Relaxed structures: I4/mmm In(110) on Fmmm Cs2P3(111)

10 cells of In(110) on 2 of Cs2P3(111), with [1-1-1] along [1-10]; the film is strained by +3.4% and −1.0% in the plane and −2.0% along its normal. The learned potential PET-MAD placed the film on the substrate, for up to three pairs of terminations. DFT then relaxed up to 6 Å on each side of the interface, with the rest of the substrate held and the rest of the film rigid, and the same atoms of each slab alone.

The interface (Cs32In50P48), relaxed in r2SCAN+rVV10:
130
Lattice="6.8602 0 0 -0.3927 16.4634 0 0 0 48" pbc="T T F"
Cs 3.482 2.453 6.67
Cs -0.145 10.684 6.67
P 0 1.278 6.819
P 3.234 9.509 6.819
Cs 5.48 6.579 7.063
Cs 1.854 14.811 7.063
P -0.024 3.247 7.648
P 3.21 11.478 7.648
P 2.003 7.982 7.66
P 5.237 16.213 7.66
P 4.328 0.212 9.305
P 0.702 8.443 9.305
P 5.599 3.701 9.35
P 1.972 11.933 9.35
Cs 2.172 5.139 10.074
Cs 5.406 13.371 10.074
P 4.324 2.178 10.172
P 0.697 10.41 10.172
Cs 0.839 0.955 10.324
Cs 4.072 9.187 10.324
Cs 0.36 7.944 12.931
Cs 3.594 16.175 12.931
P 3.72 6.709 13.054
P 0.093 14.94 13.054
Cs 5.878 3.72 13.167
Cs 2.252 11.951 13.167
P 2.448 5.161 13.827
P 5.682 13.393 13.827
P 0.486 0.426 13.946
P 3.72 8.658 13.946
P 1.177 5.589 15.502
P 4.411 13.82 15.502
P 6.075 0.853 15.622
P 2.448 9.085 15.622
Cs 2.645 2.295 16.281
Cs 5.878 10.527 16.281
P 1.177 7.538 16.394
P 4.411 15.769 16.394
Cs 4.537 6.303 16.518
Cs 0.91 14.534 16.518
Cs 0.753 5.094 19.159
Cs 3.986 13.326 19.159
P 4.112 3.859 19.282
P 0.486 12.091 19.282
Cs 6.271 0.87 19.395
Cs 2.645 9.102 19.395
P 2.841 2.312 20.055
P 6.075 10.544 20.055
P 4.112 5.809 20.174
P 0.486 14.04 20.174
P 1.57 2.739 21.731
P 4.804 10.971 21.731
P 2.841 6.236 21.85
P 6.075 14.467 21.85
Cs 6.271 7.677 22.509
Cs 2.645 15.909 22.509
P 1.57 4.688 22.622
P 4.804 12.92 22.622
Cs 4.929 3.454 22.746
Cs 1.303 11.685 22.746
Cs 1.218 2.248 25.384
Cs 4.395 10.45 25.375
P 4.591 1 25.455
P 0.923 9.205 25.539
Cs 6.335 14.461 25.584
Cs 3.082 6.221 25.701
P 2.909 15.905 26.173
P 6.471 7.699 26.328
P 0.875 11.19 26.344
P 4.58 2.922 26.403
P 1.681 16.26 27.904
P 6.513 11.673 28.048
P 3.361 3.318 28.136
P 5.282 8.121 28.084
P 2.01 1.767 28.777
Cs 6.681 4.849 28.832
P 5.167 10.161 28.781
Cs 2.967 13.057 28.778
Cs 5.47 0.463 28.858
Cs 1.771 8.935 29.001
In 2.116 1.052 31.493
In 5.362 10.501 31.61
In 5.108 7.259 32.009
In 1.469 11.278 32.144
In 1.239 14.438 32.147
In 1.836 4.094 32.222
In 4.889 13.79 32.214
In 5.005 4.007 32.269
In 1.423 7.184 32.308
In 5.039 0.716 32.495
In 3.283 9.179 33.783
In 0.189 2.341 34.219
In -0.142 9.038 34.398
In -0.098 5.596 34.53
In 3.426 5.904 34.493
In -0.227 12.322 34.515
In 3.313 12.256 34.485
In 3.022 15.504 34.481
In -0.344 15.642 34.527
In 3.421 2.468 34.575
In 1.846 0.761 36.843
In 5.276 0.761 36.843
In 1.767 4.054 36.843
In 5.197 4.054 36.843
In 1.689 7.347 36.843
In 5.119 7.347 36.843
In 1.61 10.639 36.843
In 5.04 10.639 36.843
In 1.532 13.932 36.843
In 4.962 13.932 36.843
In 0.092 2.4 39.129
In 3.522 2.4 39.129
In 0.013 5.692 39.129
In 3.443 5.692 39.129
In -0.065 8.985 39.129
In 3.365 8.985 39.129
In -0.144 12.278 39.129
In 3.286 12.278 39.129
In -0.223 15.57 39.129
In 3.208 15.57 39.129
In 1.846 0.758 41.438
In 5.276 0.758 41.438
In 1.767 4.051 41.438
In 5.198 4.051 41.438
In 1.689 7.344 41.438
In 5.119 7.344 41.438
In 1.61 10.637 41.438
In 5.04 10.637 41.438
In 1.532 13.929 41.438
In 4.962 13.929 41.438

The strained slab of I4/mmm In(110) alone (In50), relaxed in r2SCAN+rVV10:
50
Lattice="6.8602 0 0 -0.3927 16.4634 0 0 0 22.4" pbc="T T F"
In 1.76 0.789 6.496
In 5.19 0.789 6.496
In 1.681 4.082 6.496
In 5.112 4.082 6.496
In 1.603 7.374 6.496
In 5.033 7.374 6.496
In 1.524 10.667 6.496
In 4.955 10.667 6.496
In 1.446 13.96 6.496
In 4.876 13.96 6.496
In 0.006 2.436 8.782
In 3.436 2.436 8.782
In -0.073 5.728 8.782
In 3.357 5.728 8.782
In -0.151 9.021 8.782
In 3.279 9.021 8.782
In -0.23 12.314 8.782
In 3.2 12.314 8.782
In -0.308 15.606 8.782
In 3.122 15.606 8.782
In 1.761 0.79 11.2
In 5.191 0.79 11.2
In 1.682 4.082 11.2
In 5.112 4.082 11.2
In 1.604 7.375 11.2
In 5.034 7.375 11.2
In 1.525 10.668 11.2
In 4.955 10.668 11.2
In 1.447 13.96 11.2
In 4.877 13.96 11.2
In 0.007 2.428 13.486
In 3.437 2.428 13.486
In -0.072 5.721 13.486
In 3.358 5.721 13.486
In -0.15 9.013 13.486
In 3.28 9.013 13.486
In -0.229 12.306 13.486
In 3.201 12.306 13.486
In -0.307 15.599 13.486
In 3.123 15.599 13.486
In 1.761 0.787 15.795
In 5.191 0.787 15.795
In 1.683 4.079 15.795
In 5.113 4.079 15.795
In 1.604 7.372 15.795
In 5.034 7.372 15.795
In 1.525 10.665 15.795
In 4.956 10.665 15.795
In 1.447 13.957 15.795
In 4.877 13.957 15.795
